Relaxed structures from a DFT study of Sc2Al (P63/mmc)

They can include metastable forms and reference structures, such as a clean host or a free molecule. Learned potentials proposed many of the starting structures, and made any amorphous part.

A crystal (Sc2Al), relaxed in rev-vdW-DF2:
{"group": "P6_3/mmc", "cell": {"a": 4.87, "c": 6.121}, "sites": [["Al", "2c", "1/3", "2/3", 0.25], ["Sc", "2a", 0, 0, 0], ["Sc", "2d", "1/3", "2/3", 0.75]]}
